Relaxed surfaces of BaAl2Te2Se2 (Cccm)

Miller indices refer to the conventional cell with roughly a = 6.5 Å, b = 12.0 Å, c = 12.1 Å. A slab's termination, or an adsorbate's site, needn't be the most stable one. Unless it was free, the lattice is the bulk crystal's, which may come from another functional.

A (011) slab (12 Al, 6 Ba, 12 Se and 12 Te atoms), relaxed in r2SCAN+rVV10:
42
Lattice="6.497 0 0 0 16.6477 0 0 0 26.9242" pbc="T T F"
Te 5.143 0.693 7.732
Te 4.603 9.017 7.732
Se 1.877 3.456 8.007
Se 1.371 11.78 8.007
Al 3.38 2 9.169
Al 0.304 2.116 9.205
Al 6.365 10.324 9.169
Al 2.944 10.439 9.205
Ba 3.172 6.279 9.438
Ba 0.077 14.603 9.438
Se 1.806 0.715 10.495
Se 1.442 9.039 10.495
Te 5.033 3.468 10.63
Te 4.713 11.792 10.63
Te 1.673 4.752 12.138
Se 4.848 7.518 12.13
Te 1.575 13.075 12.138
Se 4.897 15.842 12.13
Al 6.402 6.19 13.401
Al 3.344 14.513 13.401
Ba 3.462 2.062 13.462
Al 3.344 6.259 13.523
Ba 6.283 10.386 13.462
Al 6.402 14.583 13.523
Se 4.897 4.93 14.795
Te 1.575 7.697 14.786
Se 4.848 13.254 14.795
Te 1.673 16.021 14.786
Te 5.033 0.656 16.295
Te 4.713 8.98 16.295
Se 1.806 3.41 16.429
Se 1.442 11.734 16.429
Ba 0.077 6.169 17.486
Ba 3.172 14.493 17.486
Al 0.304 2.009 17.719
Al 2.944 10.333 17.719
Al 3.38 2.124 17.755
Al 6.365 10.448 17.755
Se 1.877 0.668 18.917
Se 1.371 8.992 18.917
Te 5.143 3.431 19.192
Te 4.603 11.755 19.192

A (010) slab (16 Al, 8 Ba, 16 Se and 16 Te atoms), relaxed in r2SCAN+rVV10:
56
Lattice="11.7893 0 0 0 12.9939 0 0 0 27.554" pbc="T T F"
Ba 2.947 0 8.594
Ba 8.842 6.497 8.594
Te 11.633 1.463 8.773
Te 5.738 5.034 8.773
Te 0.156 7.96 8.773
Te 6.051 11.531 8.773
Al 0.107 3.202 10.734
Al 6.002 3.295 10.734
Al 11.682 9.699 10.734
Al 5.788 9.792 10.734
Se 7.857 1.801 10.81
Se 1.963 4.696 10.81
Se 3.932 8.298 10.81
Se 9.826 11.193 10.81
Al 6.119 0.189 10.857
Se 4.188 1.685 10.896
Se 10.083 4.812 10.896
Al 0.224 6.308 10.857
Al 5.67 6.686 10.857
Se 7.601 8.182 10.896
Se 1.707 11.309 10.896
Al 11.565 12.805 10.857
Te 11.762 1.564 12.787
Te 5.867 4.933 12.787
Te 0.028 8.061 12.787
Te 5.922 11.43 12.787
Ba 2.947 3.242 13.777
Ba 8.842 3.255 13.777
Ba 8.842 9.739 13.777
Ba 2.947 9.752 13.777
Te 5.922 1.564 14.767
Te 0.028 4.933 14.767
Te 5.867 8.061 14.767
Te 11.762 11.43 14.767
Al 11.565 0.189 16.697
Se 1.707 1.685 16.659
Se 9.826 1.801 16.744
Se 3.932 4.696 16.744
Se 7.601 4.812 16.659
Al 5.67 6.308 16.697
Al 0.224 6.686 16.697
Se 10.083 8.182 16.659
Se 1.963 8.298 16.744
Se 7.857 11.193 16.744
Se 4.188 11.309 16.659
Al 6.119 12.805 16.697
Al 5.788 3.202 16.82
Al 11.682 3.295 16.82
Al 6.002 9.699 16.82
Al 0.107 9.792 16.82
Te 6.051 1.463 18.781
Te 0.156 5.034 18.781
Te 5.738 7.96 18.781
Te 11.633 11.531 18.781
Ba 2.947 0 18.96
Ba 8.842 6.497 18.96
